Relaxed structures from a DFT study of In on Ga's site at the threading edge (a-type) dislocation in GaN (P63mc)

They can include metastable forms and reference structures, such as a clean host or a free molecule. Learned potentials proposed many of the starting structures, and made any amorphous part.

The defect in the dipole's cell (Ga339InN340, charge +2, net moment 2 μB), relaxed in r2SCAN:
680
Lattice="27.1054 0 -0.0001 1.511 27.6512 -0.0001 0 0 10.3674" pbc="T T T"
Ga 26.251 1.757 -0.001
Ga 5.995 2.112 -0.001
Ga 4.132 4.715 0.009
Ga 7.855 4.733 0.01
Ga 24.168 9.846 0
Ga 27.197 10.044 0.001
Ga 11.893 10.132 0
Ga 3.005 10.39 0
Ga 8.977 10.434 -0.001
Ga 19.517 12.534 0
Ga 22.581 12.556 0
Ga 25.59 12.76 -0.001
Ga 4.448 13.285 0.001
Ga 7.518 13.306 0.001
Ga 15.074 15.658 0
Ga 26.983 15.762 0
Ga 12.079 15.864 0
Ga 2.894 15.98 0.001
Ga 9.049 16.023 0.001
Ga 5.969 16.066 0
Ga 16.72 18.403 0.005
Ga 25.339 18.465 0.006
Ga 13.695 18.604 0.001
Ga 1.274 18.684 0.002
Ga 4.378 18.801 0.001
Ga 7.507 18.821 0
Ga 10.623 18.75 0.001
Ga 18.798 21.086 -0.001
Ga 17.475 23.9 0.005
Ga 24.593 23.92 0.005
Ga 14.123 24.083 0
Ga 27.967 24.107 0
Ga 15.931 26.67 0
Ga 26.147 26.674 0.001
Ga 2.447 26.847 0
Ga 12.547 26.843 -0.001
N 5.207 7.797 1.934
N 6.784 7.809 1.935
N 17.975 9.812 1.943
N 21.078 9.774 1.942
N 24.174 9.854 1.943
N 14.902 9.955 1.945
N 11.873 10.146 1.944
N 27.215 10.053 1.943
N 3.036 10.378 1.925
N 8.941 10.422 1.926
N 5.987 10.655 1.911
N 19.525 12.551 1.935
N 22.574 12.573 1.935
N 16.503 12.704 1.94
N 25.581 12.775 1.938
N 13.508 12.916 1.943
N 1.435 13.069 1.936
N 10.533 13.139 1.937
N 4.436 13.298 1.931
N 7.526 13.32 1.931
N 21.037 15.271 1.92
N 18.052 15.426 1.932
N 24.015 15.47 1.932
N 15.086 15.684 1.943
N 26.969 15.783 1.941
N 12.089 15.882 1.941
N 2.882 15.994 1.939
N 9.059 16.036 1.939
N 5.968 16.073 1.939
N 19.593 18.087 1.912
N 22.463 18.107 1.912
N 16.704 18.436 1.945
N 25.351 18.494 1.944
N 13.69 18.622 1.944
N 1.278 18.697 1.943
N 4.38 18.804 1.944
N 7.51 18.824 1.944
N 10.625 18.76 1.944
N 18.646 21.139 1.949
N 23.408 21.161 1.948
N 15.501 21.301 1.948
N 26.568 21.343 1.948
N 19.52 1.532 1.961
N 16.187 1.591 1.964
N 22.86 1.577 1.964
N 12.814 1.748 1.963
N 26.253 1.727 1.963
N 2.562 1.911 1.966
N 9.419 1.927 1.966
N 5.994 2.089 1.975
N 17.879 4.279 1.957
N 21.165 4.264 1.957
N 24.476 4.336 1.959
N 14.581 4.374 1.959
N 0.734 4.496 1.964
N 11.237 4.537 1.965
N 4.17 4.708 1.978
N 7.814 4.728 1.979
N 19.523 7.007 1.951
N 22.736 7.029 1.951
N 16.318 7.074 1.951
N 25.962 7.144 1.952
N 13.112 7.214 1.953
N 2.102 7.361 1.95
N 9.881 7.415 1.951
N 12.319 21.448 1.951
N 2.674 21.485 1.951
N 9.114 21.539 1.951
N 5.897 21.553 1.951
N 17.512 23.875 1.976
N 24.556 23.891 1.975
N 14.132 24.063 1.961
N 27.959 24.082 1.961
N 4.199 24.225 1.959
N 10.806 24.212 1.959
N 7.506 24.27 1.959
N 19.35 26.461 1.972
N 22.713 26.46 1.972
N 15.937 26.637 1.964
N 26.142 26.636 1.964
N 2.444 26.815 1.963
N 12.551 26.816 1.963
N 5.831 26.969 1.965
N 9.178 26.969 1.965
N 21.03 23.622 2.124
Ga 17.847 0.68 2.59
Ga 21.193 0.679 2.59
Ga 14.469 0.829 2.592
Ga 24.586 0.826 2.592
Ga 0.888 1 2.593
Ga 11.083 1.003 2.593
Ga 4.307 1.168 2.592
Ga 7.68 1.17 2.592
Ga 16.215 3.441 2.59
Ga 19.519 3.382 2.589
Ga 22.831 3.425 2.59
Ga 12.881 3.587 2.592
Ga 26.184 3.563 2.593
Ga 2.478 3.743 2.601
Ga 9.502 3.762 2.6
Ga 5.995 3.959 2.607
Ga 17.906 6.122 2.589
Ga 21.134 6.106 2.589
Ga 14.683 6.216 2.59
Ga 24.374 6.175 2.59
Ga 0.525 6.327 2.593
Ga 11.451 6.375 2.593
Ga 3.796 6.512 2.606
Ga 8.195 6.535 2.606
Ga 19.518 8.844 2.592
Ga 16.399 8.913 2.592
Ga 22.65 8.864 2.592
Ga 25.758 8.978 2.595
Ga 13.322 9.057 2.594
Ga 1.698 9.188 2.601
Ga 10.294 9.249 2.6
Ga 4.605 9.573 2.608
Ga 7.384 9.592 2.607
Ga 17.976 11.64 2.593
Ga 21.057 11.598 2.592
Ga 24.133 11.682 2.593
Ga 14.943 11.797 2.592
Ga 27.151 11.896 2.592
Ga 11.946 12 2.592
Ga 3.005 12.207 2.595
Ga 8.975 12.252 2.595
Ga 5.988 12.423 2.598
Ga 19.507 14.358 2.593
Ga 22.578 14.379 2.593
Ga 16.496 14.533 2.591
Ga 25.583 14.602 2.591
Ga 13.523 14.765 2.59
Ga 1.437 14.902 2.592
Ga 10.53 14.974 2.591
Ga 4.445 15.108 2.594
Ga 7.507 15.129 2.594
Ga 21.035 17.039 2.591
Ga 18.047 17.229 2.592
Ga 24.021 17.273 2.592
Ga 15.126 17.528 2.593
Ga 26.938 17.618 2.594
Ga 12.114 17.72 2.59
Ga 2.86 17.818 2.592
Ga 5.952 17.897 2.591
Ga 9.052 17.861 2.591
Ga 19.826 19.841 2.577
Ga 22.229 19.861 2.577
Ga 16.97 20.259 2.591
Ga 25.092 20.311 2.591
Ga 13.856 20.453 2.586
Ga 28.223 20.52 2.587
Ga 4.307 20.632 2.588
Ga 10.691 20.59 2.587
Ga 7.504 20.654 2.588
Ga 19.152 22.928 2.636
Ga 22.91 22.946 2.636
Ga 15.751 23.125 2.589
Ga 26.326 23.163 2.59
Ga 2.566 23.314 2.588
Ga 12.427 23.281 2.588
Ga 5.865 23.386 2.588
Ga 9.142 23.373 2.588
Ga 21.03 25.559 2.619
Ga 17.595 25.723 2.588
Ga 24.474 25.735 2.588
Ga 14.201 25.899 2.59
Ga 27.888 25.915 2.591
Ga 4.169 26.063 2.59
Ga 7.505 26.111 2.59
Ga 10.835 26.053 2.59
N 17.91 6.128 4.543
N 21.129 6.114 4.542
N 14.705 6.218 4.542
N 24.352 6.183 4.542
N 0.454 6.324 4.542
N 11.526 6.366 4.542
N 3.569 6.492 4.528
N 8.428 6.513 4.528
N 19.515 8.841 4.536
N 16.4 8.905 4.536
N 22.645 8.861 4.535
N 13.337 9.042 4.536
N 25.745 8.968 4.535
N 1.667 9.166 4.535
N 10.328 9.223 4.536
N 4.541 9.539 4.51
N 7.451 9.556 4.511
N 17.966 11.629 4.531
N 21.057 11.591 4.531
N 24.142 11.671 4.531
N 14.936 11.781 4.533
N 27.16 11.88 4.532
N 11.939 11.977 4.535
N 3.006 12.193 4.525
N 8.977 12.236 4.525
N 5.989 12.376 4.516
N 19.499 14.345 4.523
N 22.589 14.367 4.523
N 16.492 14.525 4.529
N 25.591 14.595 4.528
N 13.515 14.745 4.535
N 1.445 14.889 4.53
N 10.521 14.959 4.531
N 4.453 15.086 4.527
N 7.499 15.107 4.527
N 21.038 17.01 4.504
N 18.084 17.242 4.518
N 23.99 17.286 4.518
N 15.147 17.515 4.537
N 26.921 17.609 4.535
N 12.119 17.708 4.537
N 2.855 17.807 4.535
N 5.948 17.888 4.534
N 9.049 17.85 4.535
N 20.24 19.857 4.524
N 21.82 19.869 4.524
N 17.131 20.246 4.543
N 24.936 20.3 4.542
N 13.904 20.449 4.546
N 28.177 20.52 4.545
N 4.293 20.635 4.543
N 10.702 20.59 4.543
N 7.502 20.656 4.542
N 5.863 23.401 4.549
N 9.143 23.387 4.549
N 17.842 0.704 4.556
N 21.198 0.705 4.556
N 14.466 0.854 4.555
N 24.588 0.856 4.554
N 0.889 1.032 4.557
N 11.081 1.031 4.557
N 4.313 1.206 4.562
N 7.674 1.205 4.562
N 19.518 3.399 4.55
N 22.831 3.446 4.55
N 16.213 3.458 4.551
N 12.884 3.605 4.552
N 26.18 3.587 4.552
N 2.474 3.768 4.563
N 9.507 3.782 4.563
N 5.995 4.028 4.579
N 19.19 22.937 4.6
N 22.875 22.958 4.599
N 15.772 23.128 4.556
N 26.306 23.17 4.556
N 2.558 23.331 4.551
N 12.434 23.293 4.551
N 21.031 25.588 4.593
N 17.597 25.744 4.556
N 24.473 25.761 4.555
N 14.203 25.921 4.555
N 27.886 25.942 4.555
N 4.171 26.092 4.555
N 7.505 26.135 4.554
N 10.831 26.078 4.555
Ga 4.881 7.719 5.099
Ga 7.115 7.736 5.1
Ga 16.184 1.618 5.181
Ga 19.519 1.557 5.182
Ga 22.862 1.608 5.181
Ga 12.816 1.771 5.182
Ga 26.25 1.755 5.183
Ga 2.556 1.932 5.184
Ga 9.424 1.944 5.184
Ga 5.995 2.114 5.182
Ga 17.88 4.294 5.179
Ga 21.162 4.281 5.179
Ga 14.589 4.387 5.178
Ga 24.466 4.354 5.179
Ga 0.711 4.506 5.178
Ga 11.261 4.543 5.177
Ga 4.123 4.726 5.188
Ga 7.864 4.744 5.188
Ga 19.521 7.012 5.179
Ga 22.72 7.033 5.179
Ga 16.332 7.075 5.179
Ga 25.911 7.145 5.179
Ga 13.165 7.211 5.177
Ga 1.945 7.351 5.185
Ga 10.042 7.402 5.184
Ga 17.972 9.803 5.182
Ga 21.073 9.768 5.183
Ga 24.165 9.847 5.184
Ga 14.91 9.943 5.182
Ga 27.193 10.045 5.184
Ga 11.896 10.133 5.183
Ga 3.008 10.381 5.182
Ga 8.973 10.423 5.182
Ga 5.99 10.587 5.171
Ga 19.517 12.535 5.185
Ga 22.58 12.557 5.186
Ga 16.494 12.689 5.183
Ga 25.588 12.761 5.183
Ga 13.501 12.896 5.182
Ga 1.442 13.06 5.182
Ga 10.528 13.129 5.183
Ga 4.45 13.275 5.183
Ga 7.516 13.296 5.183
Ga 21.037 15.242 5.19
Ga 18.049 15.412 5.187
Ga 24.021 15.457 5.187
Ga 15.076 15.661 5.184
Ga 26.981 15.766 5.184
Ga 12.08 15.865 5.184
Ga 2.894 15.978 5.184
Ga 9.048 16.021 5.184
Ga 5.969 16.063 5.184
Ga 19.641 18.073 5.2
Ga 22.42 18.092 5.201
Ga 16.726 18.411 5.191
Ga 25.333 18.473 5.192
Ga 13.698 18.605 5.186
Ga 1.272 18.685 5.187
Ga 10.623 18.75 5.184
Ga 4.377 18.8 5.184
Ga 7.507 18.82 5.183
Ga 18.817 21.121 5.197
Ga 23.241 21.145 5.197
Ga 15.563 21.29 5.185
Ga 26.51 21.338 5.185
Ga 12.335 21.45 5.182
Ga 2.657 21.492 5.182
Ga 9.116 21.544 5.182
Ga 5.893 21.56 5.182
Ga 21.03 23.711 5.214
Ga 17.502 23.91 5.19
Ga 24.568 23.93 5.191
Ga 14.132 24.082 5.183
Ga 27.958 24.106 5.184
Ga 4.2 24.245 5.182
Ga 10.804 24.229 5.182
Ga 7.506 24.285 5.182
Ga 19.334 26.505 5.185
Ga 22.729 26.507 5.185
Ga 15.933 26.668 5.185
Ga 26.146 26.672 5.185
Ga 2.446 26.844 5.184
Ga 12.549 26.84 5.183
Ga 5.835 26.992 5.182
Ga 9.174 26.99 5.182
N 19.52 1.533 7.147
N 16.185 1.594 7.146
N 22.863 1.581 7.146
N 12.812 1.75 7.147
N 26.254 1.729 7.147
N 17.879 4.28 7.141
N 21.165 4.265 7.141
N 24.477 4.338 7.142
N 14.58 4.375 7.143
N 0.734 4.495 7.147
N 11.237 4.537 7.147
N 19.523 7.008 7.134
N 22.736 7.03 7.135
N 16.318 7.074 7.136
N 25.962 7.144 7.137
N 13.112 7.214 7.138
N 2.103 7.359 7.144
N 9.88 7.412 7.144
N 17.975 9.814 7.127
N 21.078 9.776 7.127
N 24.173 9.856 7.127
N 14.902 9.954 7.129
N 11.872 10.145 7.129
N 27.215 10.053 7.127
N 3.036 10.379 7.112
N 8.941 10.422 7.112
N 5.987 10.658 7.089
N 19.525 12.557 7.12
N 22.574 12.578 7.119
N 16.502 12.704 7.124
N 25.582 12.774 7.122
N 13.507 12.915 7.127
N 1.435 13.068 7.121
N 10.532 13.139 7.121
N 4.436 13.3 7.114
N 7.527 13.321 7.114
N 21.036 15.288 7.108
N 18.048 15.428 7.118
N 24.021 15.471 7.117
N 15.083 15.682 7.127
N 26.972 15.781 7.124
N 12.088 15.881 7.125
N 2.884 15.993 7.122
N 9.058 16.036 7.122
N 5.969 16.074 7.122
N 19.574 18.11 7.104
N 22.485 18.128 7.104
N 16.691 18.434 7.127
N 25.364 18.492 7.126
N 13.684 18.621 7.128
N 1.284 18.696 7.126
N 4.382 18.804 7.127
N 7.51 18.824 7.127
N 10.623 18.76 7.127
N 18.581 21.133 7.113
N 23.471 21.155 7.113
N 15.487 21.298 7.135
N 26.582 21.341 7.135
N 12.313 21.449 7.134
N 2.679 21.485 7.134
N 9.113 21.539 7.134
N 5.898 21.553 7.134
N 17.485 23.893 7.147
N 24.583 23.908 7.147
N 14.126 24.066 7.143
N 27.965 24.085 7.143
N 4.201 24.226 7.142
N 10.804 24.213 7.142
N 7.506 24.271 7.142
N 19.334 26.472 7.15
N 22.729 26.472 7.15
N 15.933 26.642 7.149
N 26.147 26.641 7.149
N 2.446 26.817 7.146
N 12.549 26.818 7.147
N 5.832 26.97 7.149
N 9.178 26.97 7.149
N 2.562 1.912 7.151
N 9.418 1.928 7.152
N 5.994 2.089 7.159
N 4.17 4.71 7.159
N 7.814 4.729 7.16
N 5.213 7.799 7.151
N 6.777 7.811 7.152
N 21.03 23.644 7.203
Ga 19.909 19.931 7.695
Ga 22.146 19.949 7.693
Ga 17.843 0.686 7.775
Ga 21.198 0.685 7.775
Ga 14.467 0.832 7.775
Ga 24.588 0.829 7.775
Ga 0.889 1.002 7.777
Ga 11.082 1.005 7.776
Ga 4.308 1.169 7.775
Ga 7.68 1.171 7.775
Ga 16.213 3.443 7.773
Ga 19.519 3.384 7.773
Ga 22.832 3.427 7.773
Ga 12.879 3.589 7.774
Ga 26.185 3.565 7.775
Ga 2.482 3.748 7.779
Ga 9.498 3.767 7.779
Ga 5.995 3.96 7.781
Ga 17.906 6.123 7.773
Ga 21.134 6.107 7.773
Ga 14.682 6.217 7.773
Ga 24.375 6.176 7.773
Ga 0.529 6.328 7.77
Ga 11.448 6.374 7.77
Ga 3.823 6.527 7.772
Ga 8.169 6.549 7.772
Ga 19.518 8.845 7.775
Ga 16.399 8.914 7.776
Ga 22.65 8.865 7.776
Ga 25.758 8.978 7.777
Ga 13.322 9.057 7.777
Ga 1.699 9.186 7.779
Ga 10.292 9.247 7.779
Ga 4.61 9.559 7.761
Ga 7.378 9.577 7.761
Ga 17.977 11.643 7.776
Ga 21.057 11.601 7.776
Ga 24.132 11.685 7.776
Ga 14.943 11.797 7.775
Ga 27.152 11.895 7.775
Ga 11.945 11.999 7.774
Ga 3.007 12.205 7.774
Ga 8.973 12.25 7.773
Ga 5.988 12.421 7.773
Ga 19.509 14.368 7.775
Ga 22.576 14.389 7.775
Ga 16.495 14.533 7.774
Ga 25.584 14.602 7.774
Ga 13.521 14.763 7.774
Ga 1.439 14.9 7.774
Ga 10.529 14.973 7.774
Ga 4.446 15.107 7.776
Ga 7.508 15.129 7.776
Ga 21.036 17.078 7.763
Ga 18.051 17.241 7.774
Ga 24.019 17.283 7.774
Ga 15.122 17.526 7.775
Ga 26.943 17.615 7.776
Ga 12.111 17.719 7.774
Ga 2.863 17.817 7.775
Ga 5.953 17.897 7.774
Ga 9.052 17.861 7.774
Ga 16.966 20.253 7.775
Ga 25.096 20.305 7.775
Ga 1.125 20.519 7.77
Ga 13.849 20.452 7.769
Ga 4.31 20.632 7.771
Ga 10.688 20.59 7.771
Ga 7.504 20.654 7.771
Ga 19.103 22.91 7.754
Ga 22.959 22.931 7.754
Ga 15.74 23.123 7.77
Ga 26.337 23.162 7.771
Ga 2.57 23.315 7.771
Ga 12.424 23.281 7.77
Ga 5.866 23.386 7.771
Ga 9.141 23.374 7.771
Ga 21.03 25.588 7.755
Ga 17.589 25.728 7.778
Ga 24.481 25.741 7.778
Ga 14.198 25.901 7.774
Ga 27.891 25.917 7.775
Ga 4.169 26.064 7.773
Ga 7.505 26.112 7.773
Ga 10.834 26.054 7.773
N 17.832 0.725 9.741
N 21.208 0.725 9.741
N 14.464 0.857 9.739
N 24.59 0.859 9.738
N 0.892 1.036 9.74
N 11.078 1.034 9.741
N 4.314 1.207 9.746
N 7.673 1.207 9.746
N 19.518 3.405 9.734
N 16.209 3.465 9.734
N 22.835 3.453 9.734
N 12.881 3.608 9.736
N 26.184 3.589 9.736
N 2.48 3.776 9.745
N 9.501 3.791 9.745
N 17.908 6.13 9.726
N 21.13 6.117 9.726
N 14.699 6.221 9.726
N 24.358 6.186 9.726
N 0.466 6.322 9.723
N 11.513 6.364 9.723
N 3.629 6.502 9.716
N 8.366 6.523 9.717
N 19.515 8.842 9.719
N 16.398 8.906 9.719
N 22.647 8.862 9.719
N 13.331 9.042 9.719
N 25.751 8.968 9.718
N 1.679 9.166 9.718
N 10.316 9.223 9.719
N 4.563 9.557 9.687
N 7.431 9.577 9.687
N 17.966 11.628 9.714
N 21.057 11.591 9.714
N 24.144 11.67 9.714
N 14.934 11.78 9.717
N 27.164 11.878 9.716
N 11.935 11.975 9.719
N 3.012 12.193 9.707
N 8.972 12.237 9.707
N 5.989 12.394 9.694
N 19.499 14.343 9.706
N 22.59 14.364 9.706
N 16.491 14.523 9.714
N 25.592 14.593 9.713
N 13.513 14.742 9.718
N 1.448 14.886 9.714
N 10.519 14.958 9.715
N 4.452 15.091 9.71
N 7.5 15.112 9.71
N 21.038 17.007 9.681
N 18.082 17.241 9.705
N 23.991 17.284 9.705
N 15.141 17.509 9.721
N 26.927 17.603 9.719
N 12.116 17.706 9.721
N 2.857 17.808 9.718
N 5.949 17.889 9.718
N 9.048 17.851 9.719
N 20.241 19.86 9.748
N 21.817 19.872 9.747
N 17.109 20.231 9.736
N 24.957 20.285 9.735
N 13.896 20.447 9.73
N 28.184 20.518 9.729
N 4.295 20.636 9.727
N 10.7 20.59 9.727
N 7.502 20.657 9.726
N 19.054 22.882 9.709
N 23.01 22.904 9.708
N 15.749 23.128 9.74
N 26.328 23.171 9.739
N 2.564 23.331 9.734
N 12.428 23.293 9.735
N 5.864 23.402 9.733
N 9.141 23.387 9.733
N 17.596 25.744 9.747
N 21.031 25.707 9.711
N 24.474 25.76 9.747
N 14.2 25.923 9.739
N 27.889 25.944 9.739
N 4.172 26.094 9.739
N 7.505 26.136 9.738
N 10.83 26.08 9.739
N 5.995 4.03 9.761
In 21.028 23.639 10.325
Ga 16.179 1.627 10.366
Ga 19.519 1.564 10.363
Ga 22.868 1.617 10.366
Ga 12.814 1.772 10.366
Ga 2.558 1.935 10.366
Ga 9.422 1.947 10.366
Ga 17.879 4.296 10.363
Ga 21.163 4.284 10.363
Ga 14.587 4.39 10.363
Ga 24.469 4.357 10.363
Ga 0.713 4.504 10.364
Ga 11.259 4.541 10.364
Ga 19.521 7.012 10.363
Ga 22.722 7.034 10.363
Ga 16.329 7.075 10.362
Ga 25.916 7.146 10.362
Ga 13.16 7.212 10.361
Ga 1.946 7.349 10.364
Ga 10.042 7.401 10.364
Ga 4.798 7.805 10.354
Ga 7.196 7.825 10.355
Ga 17.971 9.803 10.366
Ga 21.074 9.767 10.366
Ga 14.907 9.942 10.365
Ga 5.99 10.627 10.366
Ga 16.494 12.688 10.366
Ga 13.499 12.895 10.366
Ga 1.444 13.059 10.366
Ga 10.528 13.13 10.366
Ga 21.038 15.243 10.365
Ga 18.05 15.412 10.365
Ga 24.02 15.457 10.366
Ga 19.646 18.086 10.352
Ga 22.416 18.105 10.353
Ga 23.259 21.11 10.366
Ga 15.554 21.288 10.362
Ga 26.518 21.336 10.363
Ga 12.331 21.45 10.365
Ga 2.661 21.492 10.366
Ga 9.116 21.545 10.366
Ga 5.893 21.561 10.365
Ga 4.203 24.246 10.366
Ga 10.801 24.23 10.366
Ga 7.506 24.286 10.365
Ga 19.336 26.527 10.365
Ga 22.727 26.529 10.365
Ga 5.835 26.993 10.366
Ga 9.174 26.991 10.366
